Relaxed structures from a DFT study of an ordered monolayer of the silanetriol C11H24O3Si (O-H* + R-Si(OH)3 → O-Si(OH)2R* + H2O, R = undec-10-enyl) on α-cristobalite SiO2(101) with 4.9 single silanols per nm²

They can include metastable forms, forms that only their symmetry keeps from distorting, and reference structures, such as a clean host or a free molecule. Many lattices were held, and may come from another functional. Learned potentials proposed many of the starting structures, and made any amorphous part.

A free molecule (11 C, 24 H, 3 O and 1 Si atoms), relaxed in rev-vdW-DF2:
39
pbc="F F F"
O -1.201 1.148 -6.392
Si -0.183 -0.159 -6.287
O -1.104 -1.535 -6.359
O 0.889 -0.131 -7.55
C 0.753 -0.123 -4.686
C -0.139 -0.025 -3.439
C 0.656 0.015 -2.132
C -0.226 0.076 -0.886
C 0.57 0.118 0.419
C -0.309 0.153 1.669
C 0.492 0.185 2.971
C -0.384 0.2 4.223
C 0.431 0.226 5.525
C -0.431 0.277 6.75
C -0.462 -0.652 7.707
H -1.053 1.765 -7.126
H -2.046 -1.423 -6.565
H 0.768 -0.792 -8.251
H 1.379 -1.033 -4.633
H 1.459 0.728 -4.718
H -0.774 0.877 -3.506
H -0.831 -0.886 -3.414
H 1.308 -0.877 -2.077
H 1.335 0.888 -2.147
H -0.9 -0.802 -0.874
H -0.883 0.964 -0.944
H 1.234 1.003 0.413
H 1.237 -0.763 0.467
H -0.973 1.037 1.626
H -0.974 -0.73 1.672
H 1.164 -0.693 3.007
H 1.15 1.074 2.975
H -1.055 1.079 4.194
H -1.041 -0.689 4.228
H 1.09 -0.659 5.57
H 1.092 1.114 5.504
H -1.094 1.148 6.832
H 0.179 -1.537 7.66
H -1.123 -0.566 8.571

A free molecule (11 C, 24 H, 3 O and 1 Si atoms), relaxed in rev-vdW-DF2:
39
pbc="F F F"
O 1.302 0.988 -6.289
Si 0.405 -0.399 -6.21
O -0.51 -0.645 -7.575
O 1.402 -1.716 -6.161
C -0.613 -0.24 -4.662
C 0.218 -0.166 -3.37
C -0.64 -0.063 -2.108
C 0.182 -0.002 -0.821
C -0.671 0.088 0.444
C 0.154 0.132 1.731
C -0.697 0.204 2.999
C 0.133 0.232 4.283
C -0.727 0.303 5.542
C 0.01 0.328 6.85
C 1.334 0.298 7.017
H 2.061 1.007 -6.893
H -1.079 0.075 -7.889
H 1.237 -2.412 -6.817
H -1.304 -1.102 -4.619
H -1.251 0.659 -4.748
H 0.865 -1.059 -3.297
H 0.899 0.702 -3.421
H -1.327 -0.93 -2.063
H -1.284 0.834 -2.177
H 0.831 -0.896 -0.761
H 0.865 0.868 -0.865
H -1.313 0.987 0.39
H -1.359 -0.777 0.482
H 0.837 1.003 1.698
H 0.803 -0.763 1.778
H -1.384 -0.662 3.026
H -1.34 1.104 2.957
H 0.773 -0.668 4.322
H 0.82 1.098 4.255
H -1.43 -0.553 5.554
H -1.38 1.197 5.491
H -0.628 0.377 7.741
H 2.027 0.25 6.175
H 1.777 0.32 8.014

A free molecule (11 C, 24 H, 3 O and 1 Si atoms), relaxed in rev-vdW-DF2:
39
pbc="F F F"
O -1.277 1.241 -6.563
Si -0.205 0.003 -6.34
O 0.778 0.2 -7.653
O -0.957 -1.477 -6.327
C 0.706 0.095 -4.718
C -0.183 0.004 -3.467
C 0.607 0.118 -2.162
C -0.262 0.034 -0.908
C 0.536 0.156 0.39
C -0.326 0.07 1.65
C 0.478 0.193 2.944
C -0.381 0.092 4.204
C 0.437 0.208 5.5
C -0.412 0.137 6.732
C -0.32 -0.804 7.674
H -2.03 1.297 -5.955
H 1.488 -0.446 -7.786
H -1.495 -1.715 -7.1
H 1.274 1.043 -4.707
H 1.461 -0.713 -4.692
H -0.946 0.805 -3.49
H -0.739 -0.951 -3.476
H 1.164 1.075 -2.159
H 1.372 -0.68 -2.132
H -1.03 0.83 -0.94
H -0.815 -0.925 -0.909
H 1.306 -0.639 0.421
H 1.088 1.115 0.39
H -0.876 -0.891 1.651
H -1.097 0.863 1.621
H 1.254 -0.596 2.968
H 1.022 1.157 2.947
H -0.925 -0.869 4.208
H -1.154 0.883 4.188
H 0.982 1.172 5.483
H 1.202 -0.588 5.528
H -1.174 0.92 6.834
H 0.424 -1.603 7.607
H -0.978 -0.812 8.545

A slab (22 C, 48 H, 20 O and 10 Si atoms), relaxed in rev-vdW-DF2 with the first 10 atoms held:
100
Lattice="3.7273 -3.173 0 5.4021 6.3459 0 0 0 42" pbc="T T F"
H 7.08 2.814 1
H 1.73 0.184 1.474
O 5.86 1.102 2.332
Si 6.589 2.542 2.355
Si 2.254 0.294 2.843
O 5.539 3.691 2.774
O 3.727 -0.357 2.898
Si 5.232 0.017 3.345
O 2.383 1.84 3.29
O 7.806 2.577 3.414
O 1.289 -0.49 3.896
Si 5.384 4.893 3.859
O 5.217 0.604 4.875
O 5.21 4.27 5.34
Si 4.693 0.302 6.389
O 4.02 -1.173 6.463
O 3.58 1.401 6.844
Si 5.856 4.355 6.831
O 7.32 3.652 6.898
O 0.625 -0.451 7.342
O 5.93 0.402 7.447
Si 3.399 -2.304 7.453
O 4.836 3.559 7.782
Si 3.496 2.672 7.862
O 3.407 -1.845 9.024
O 3.373 2.187 9.416
H 1.252 0.386 9.738
O 6.417 3.858 10.05
H 4.591 0.871 10.059
H 6.633 2.888 10.123
Si 2.368 -1.563 10.324
H 4.74 4.425 10.328
O 1.878 -0.012 10.377
O 7.496 1.397 10.52
O 5.063 0.291 10.695
Si 2.932 3.145 10.73
H 3.701 -2.896 11.921
C 3.083 -1.986 11.988
H 2.926 1.232 12.16
H 3.755 -1.171 12.307
C 3.316 2.255 12.306
H 4.411 2.143 12.398
H 6.701 3.318 12.657
C 7.342 4.151 13.001
H 6.688 5.045 13.027
H 5.426 0.032 13.438
C 2.731 2.843 13.603
H 3.322 3.722 13.926
H 2.137 0.911 14.329
H 8.519 2.991 14.399
C 7.808 3.842 14.425
C 2.715 1.78 14.705
H 2.968 -1.642 14.833
H 3.746 1.409 14.867
H 6.069 2.654 14.902
C 6.634 3.499 15.344
H 5.928 4.354 15.368
H 4.859 -0.481 15.866
C 2.12 2.222 16.04
H 1.312 0.281 16.521
H 2.758 3.002 16.501
H 7.751 2.294 16.75
C 7.031 3.136 16.774
C 1.956 1.045 17.002
H 2.94 0.56 17.155
H 5.284 1.918 17.152
H 7.567 3.986 17.24
C 5.829 2.751 17.637
H 5.118 3.601 17.668
H 4.116 -1.251 18.211
C 1.36 1.411 18.361
H 5.901 5.81 18.745
H 2.018 2.141 18.871
H 6.907 1.504 19.042
C 6.192 2.351 19.067
C 1.157 0.192 19.26
H 2.131 -0.321 19.397
H 4.458 1.103 19.428
H 6.724 3.188 19.559
C 4.972 1.962 19.902
H 4.242 2.795 19.897
H 3.316 -2.155 20.504
C 0.572 0.525 20.631
H 5.15 4.907 20.99
H 1.225 1.254 21.147
H 6.046 0.786 21.371
C 5.312 1.615 21.36
C 5.811 5.625 21.516
H 6.794 5.13 21.63
H 5.799 2.484 21.84
H 3.636 0.262 21.867
C 4.094 1.224 22.142
H 7.95 3.155 22.889
C 5.247 5.929 22.87
C 3.519 1.972 23.088
H 3.946 2.936 23.387
H 2.604 1.655 23.595
H 1.523 -0.968 24.046
C 5.902 5.768 24.023
H 5.448 6.022 24.983

A slab (22 C, 48 H, 20 O and 10 Si atoms), relaxed in rev-vdW-DF2 with the first 10 atoms held:
100
Lattice="3.7273 -3.173 0 5.4021 6.3459 0 0 0 42" pbc="T T F"
H 7.08 2.814 1
H 1.73 0.184 1.474
O 5.86 1.102 2.332
Si 6.589 2.542 2.355
Si 2.254 0.294 2.843
O 5.539 3.691 2.774
O 3.727 -0.357 2.898
Si 5.232 0.017 3.345
O 2.383 1.84 3.29
O 7.806 2.577 3.414
O 1.291 -0.493 3.896
Si 5.383 4.893 3.857
O 5.218 0.591 4.883
O 5.195 4.267 5.334
O 4.17 -1.336 6.4
Si 4.76 0.178 6.394
O 7.378 3.622 6.788
Si 5.882 4.253 6.807
O 3.595 1.173 6.956
Si 3.44 -2.386 7.408
O 6.03 0.274 7.415
O 5.991 5.758 7.425
O 4.947 3.306 7.703
Si 3.558 2.517 7.88
O 3.415 -1.829 8.948
O 3.428 2.139 9.467
H 1.345 0.452 9.745
O 6.466 3.836 9.902
H 5.541 4.194 9.973
H 7.01 2.266 10.079
Si 2.379 -1.555 10.241
H 4.578 0.799 10.163
O 7.526 1.419 10.223
O 1.946 0.011 10.379
Si 3.004 3.212 10.694
O 5.11 0.229 10.764
H 3.803 -2.899 11.742
C 3.082 -2.077 11.873
H 4.56 2.091 12.222
H 3.656 -1.229 12.279
C 3.629 2.668 12.364
H 6.804 3.002 12.418
H 2.35 0.952 12.754
H 3.929 3.604 12.878
C 7.382 3.837 12.854
H 6.654 4.658 13.007
C 2.663 1.88 13.264
H 5.467 -0.703 13.414
H 5.023 5.829 14.034
C 7.936 3.388 14.205
H 4.144 0.885 14.498
C 3.258 1.537 14.634
H 6.428 1.891 14.58
H 3.007 -2.1 14.721
H 1.853 -0.055 15.064
H 3.634 2.461 15.116
C 6.879 2.756 15.106
H 6.049 3.473 15.266
C 2.252 0.852 15.561
H 1.38 1.521 15.7
H 4.557 4.792 16.293
C 7.424 2.297 16.456
H 3.668 -0.215 16.811
H 5.999 0.705 16.782
C 2.805 0.47 16.935
H 7.831 3.169 17.004
H 1.352 -1.084 17.328
C 6.384 1.593 17.322
H 3.207 1.373 17.434
H 5.512 2.262 17.461
C 1.758 -0.187 17.835
H 0.899 0.503 17.951
H 4.051 3.658 18.554
C 6.917 1.168 18.688
H 3.129 -1.276 19.114
H 5.468 -0.402 19.053
C 2.274 -0.58 19.219
H 7.317 2.056 19.216
C 5.865 0.495 19.566
H 6.213 4.213 19.594
H 2.678 0.314 19.733
H 5.002 1.177 19.691
C 6.601 5.123 20.092
H 5.738 5.811 20.176
H 3.502 2.554 20.82
C 6.4 0.105 20.952
H 6.836 0.991 21.447
H 7.944 4.069 21.425
H 4.889 -1.43 21.46
C 7.087 4.767 21.506
C 5.345 -0.5 21.827
H 2.06 -0.67 22.008
H 5.646 3.158 21.979
C 6.006 4.136 22.329
C 4.916 0.024 22.978
H 5.341 0.95 23.377
C 5.433 4.691 23.4
H 4.126 -0.449 23.566
H 5.756 5.667 23.777
H 4.624 4.196 23.941

A slab (22 C, 48 H, 20 O and 10 Si atoms), relaxed in rev-vdW-DF2 with the first 10 atoms held:
100
Lattice="3.7273 -3.173 0 5.4021 6.3459 0 0 0 42" pbc="T T F"
H 7.08 2.814 1
H 1.73 0.184 1.474
O 5.86 1.102 2.332
Si 6.589 2.542 2.355
Si 2.254 0.294 2.843
O 5.539 3.691 2.774
O 3.727 -0.357 2.898
Si 5.232 0.017 3.345
O 2.383 1.84 3.29
O 7.806 2.577 3.414
O 1.288 -0.492 3.896
Si 5.382 4.893 3.855
O 5.232 0.598 4.879
O 5.197 4.259 5.329
Si 4.769 0.324 6.419
O 4.099 -1.144 6.546
O 7.395 3.66 6.761
Si 5.924 4.348 6.78
O 3.661 1.424 6.884
O 0.691 -0.458 7.287
Si 3.439 -2.331 7.43
O 6.043 0.443 7.436
O 4.972 3.539 7.793
Si 3.592 2.71 7.886
O 3.265 -1.95 9.017
O 3.404 2.303 9.457
H 2.156 -0.307 9.777
H 5.544 -0.18 10.094
H 5.275 4.345 10.104
O 4.726 5.173 10.109
H 6.753 2.254 10.223
Si 3.736 -2.853 10.366
O 1.643 0.224 10.422
O 5.862 2.674 10.37
O 4.748 0.194 10.54
Si 4.484 1.805 10.651
H 2.413 -1.338 11.796
C 3.061 -2.209 11.977
H 2.982 2.995 12.196
C 3.809 2.274 12.322
H 7.804 3.335 12.358
H 4.71 -1.005 12.669
H 3.356 1.376 12.781
H 5.31 3.777 12.786
C 4.103 -1.844 13.042
H 1.078 0.489 13.203
C 4.873 2.878 13.258
H 5.716 2.17 13.385
H 2.663 -0.721 14.206
C 3.479 -1.45 14.381
H 3.447 3.922 14.502
C 4.323 3.257 14.634
H 4.949 0.053 14.844
H 3.001 -2.332 14.852
H 5.731 4.857 14.994
H 3.941 2.353 15.146
C 4.503 -0.837 15.332
H 1.614 1.626 15.477
C 5.354 3.956 15.518
H 6.234 3.295 15.648
H 3.074 0.24 16.551
C 3.944 -0.432 16.693
H 7.664 1.844 16.763
C 4.818 4.359 16.891
H 5.369 1.156 17.037
H 3.554 -1.325 17.218
H 0.827 -0.382 17.223
H 4.447 3.46 17.422
C 4.984 0.264 17.568
H 5.857 -0.407 17.695
C 5.858 5.067 17.757
H 6.738 4.405 17.879
H 3.608 1.367 18.828
C 4.467 0.677 18.944
H 8.207 2.985 19.025
C 5.343 5.474 19.137
H 5.932 2.234 19.292
H 4.071 -0.212 19.471
H 1.389 0.701 19.486
H 4.954 4.582 19.664
C 5.54 1.336 19.807
H 6.399 0.646 19.908
C 1.011 -0.205 19.998
H 1.88 -0.886 20.091
H 4.215 2.452 21.102
C 5.04 1.719 21.208
H 3.404 -2.294 21.31
C 0.52 0.166 21.405
H 4.61 0.832 21.705
H 6.555 3.253 21.704
H 1.993 1.743 21.884
H 5.522 5.613 21.907
C 6.122 2.308 22.06
C 1.6 0.781 22.24
C 6.605 1.751 23.175
C 2.127 0.232 23.338
H 6.204 0.807 23.559
H 1.767 -0.728 23.723
H 7.415 2.212 23.744
H 2.936 0.715 23.891

A slab (11 C, 26 H, 18 O and 9 Si atoms), relaxed in rev-vdW-DF2 with the first 10 atoms held:
64
Lattice="3.7273 -3.173 0 5.4021 6.3459 0 0 0 42" pbc="T T F"
H 7.08 2.814 1
H 1.73 0.184 1.474
O 5.86 1.102 2.332
Si 6.589 2.542 2.355
Si 2.254 0.294 2.843
O 5.539 3.691 2.774
O 3.727 -0.357 2.898
Si 5.232 0.017 3.345
O 2.383 1.84 3.29
O 7.806 2.577 3.414
O 1.285 -0.495 3.897
Si 5.379 4.885 3.866
O 5.234 0.68 4.838
O 5.204 4.243 5.351
Si 4.76 0.449 6.376
O 4.07 -1.021 6.46
Si 5.906 4.407 6.816
O 3.686 1.573 6.855
O 7.383 3.725 6.856
O 0.713 -0.363 7.174
Si 3.481 -2.232 7.363
O 6.046 0.591 7.365
Si 3.548 2.836 7.891
O 4.937 3.694 7.909
O 3.547 -1.893 8.945
O 3.14 2.392 9.408
H 1.359 0.093 9.489
H 3.663 1.655 9.845
H 5.276 -0.045 10.151
Si 3.22 -1.035 10.327
O 1.73 -0.379 10.259
O 4.341 0.202 10.368
H 8.122 2.369 10.796
H 6.733 3.214 11.511
C 7.794 2.945 11.682
C 3.243 -2.125 11.817
H 3.628 3.367 11.971
H 4.285 -2.394 12.053
H 2.873 -1.512 12.661
H 5.999 1.054 12.718
C 7.065 0.785 12.861
C 7.908 2.058 12.923
H 5.245 4.96 13.072
H 2.881 1.215 13.232
H 7.618 2.647 13.815
H 5.282 -1.04 13.963
C 2.613 1.842 14.108
C 3.482 3.099 14.117
H 4.545 2.812 14.244
H 2.077 -0.877 14.561
H 3.23 3.708 15.007
H 0.778 0.096 15.261
C 1.829 -0.215 15.413
C 2.738 1.014 15.388
H 3.792 0.696 15.521
H 6.795 3.313 15.983
H 2.502 1.658 16.258
C 1.929 -1.017 16.721
C 6.489 4.089 16.699
H 2.99 -1.291 16.884
H 4.813 2.97 17.368
C 5.403 3.886 17.448
H 1.629 -0.376 17.569
H 5.06 4.635 18.169

A slab (11 C, 26 H, 18 O and 9 Si atoms), relaxed in rev-vdW-DF2 with the first 10 atoms held:
64
Lattice="3.7273 -3.173 0 5.4021 6.3459 0 0 0 42" pbc="T T F"
H 7.08 2.814 1
H 1.73 0.184 1.474
O 5.86 1.102 2.332
Si 6.589 2.542 2.355
Si 2.254 0.294 2.843
O 5.539 3.691 2.774
O 3.727 -0.357 2.898
Si 5.232 0.017 3.345
O 2.383 1.84 3.29
O 7.806 2.577 3.414
O 1.285 -0.494 3.898
Si 5.378 4.886 3.864
O 5.238 0.671 4.842
O 5.202 4.247 5.349
Si 4.824 0.401 6.392
O 4.17 -1.083 6.476
O 7.443 3.695 6.736
Si 5.959 4.362 6.788
O 3.742 1.493 6.922
O 0.753 -0.419 7.215
Si 3.51 -2.282 7.345
O 6.14 0.549 7.34
Si 3.625 2.795 7.908
O 5.037 3.61 7.893
O 3.435 -1.954 8.921
H 1.399 -0.139 9.376
O 3.319 2.361 9.451
H 2.447 2.648 9.85
H 4.254 0.931 10.129
O 1.834 -0.278 10.238
Si 3.267 -1.074 10.313
O 4.539 0.004 10.339
H 8.171 2.335 10.783
H 6.772 3.159 11.497
C 7.837 2.905 11.671
C 3.269 -2.156 11.809
H 3.685 3.32 11.956
H 4.31 -2.41 12.059
H 2.88 -1.543 12.646
H 6.049 1.013 12.677
C 3.384 3.915 12.84
C 7.956 2.012 12.907
H 5.294 4.913 13.048
H 2.88 1.183 13.209
H 7.672 2.595 13.806
H 5.291 -1.048 13.926
C 2.616 1.815 14.081
C 3.505 3.057 14.099
H 4.562 2.754 14.239
H 2.013 -0.882 14.512
H 3.251 3.673 14.984
H 0.735 0.112 15.217
C 1.777 -0.225 15.371
C 2.712 0.984 15.362
H 3.758 0.645 15.506
H 6.587 3.344 15.88
H 2.477 1.63 16.23
C 6.349 4.105 16.637
C 1.851 -1.046 16.668
H 2.899 -1.375 16.818
H 4.644 3.048 17.331
C 5.283 3.928 17.421
H 1.59 -0.403 17.528
H 5.009 4.664 18.184

A slab (11 C, 26 H, 18 O and 9 Si atoms), relaxed in rev-vdW-DF2 with the first 10 atoms held:
64
Lattice="3.7273 -3.173 0 5.4021 6.3459 0 0 0 42" pbc="T T F"
H 7.08 2.814 1
H 1.73 0.184 1.474
O 5.86 1.102 2.332
Si 6.589 2.542 2.355
Si 2.254 0.294 2.843
O 5.539 3.691 2.774
O 3.727 -0.357 2.898
Si 5.232 0.017 3.345
O 2.383 1.84 3.29
O 7.806 2.577 3.414
O 1.29 -0.506 3.899
Si 5.372 4.889 3.864
O 5.313 0.618 4.864
O 5.104 4.311 5.359
O 4.047 -1.182 6.305
Si 4.778 0.275 6.362
O 3.702 1.414 6.79
O 7.263 3.728 6.754
Si 5.779 4.387 6.835
Si 3.332 -2.228 7.321
O 0.512 -0.418 7.381
O 5.964 0.273 7.483
Si 3.567 2.594 7.915
O 4.872 3.567 7.892
O 3.163 -1.584 8.807
O 3.512 2.004 9.427
H 1.422 -0.229 9.474
H 2.686 1.52 9.729
O 1.46 0.492 10.137
Si 3.836 -1.707 10.33
H 4.344 0.547 10.276
O 4.45 -0.278 10.801
H 4.409 5.021 10.752
H 7.002 4.149 11.141
C 8.014 3.9 11.512
C 8.128 2.379 11.726
H 3.46 2.947 11.909
H 6.026 1.998 12.073
H 5.369 5.325 12.206
H 2.708 -1.921 12.48
C 6.992 1.816 12.583
C 3.412 3.494 12.869
H 2.361 0.901 12.959
H 5.037 -0.007 13.221
H 4.376 3.311 13.383
H 6.944 2.376 13.539
C 5.996 -0.243 13.714
C 2.366 1.42 13.939
H 6.813 5.132 14.241
H 3.996 -2.137 14.334
H 3.343 1.178 14.398
H 5.975 0.274 14.695
C 1.247 0.871 14.824
C 1.405 -0.61 15.168
H 2.391 -0.766 15.644
H 4.721 5.272 15.605
H 4.94 -1.719 15.767
H 4.159 2.898 15.907
C 5.707 5.208 16.102
C 5.125 2.775 16.405
C 5.959 3.806 16.566
H 5.373 1.775 16.767
H 5.661 5.876 16.986
H 6.919 3.639 17.072
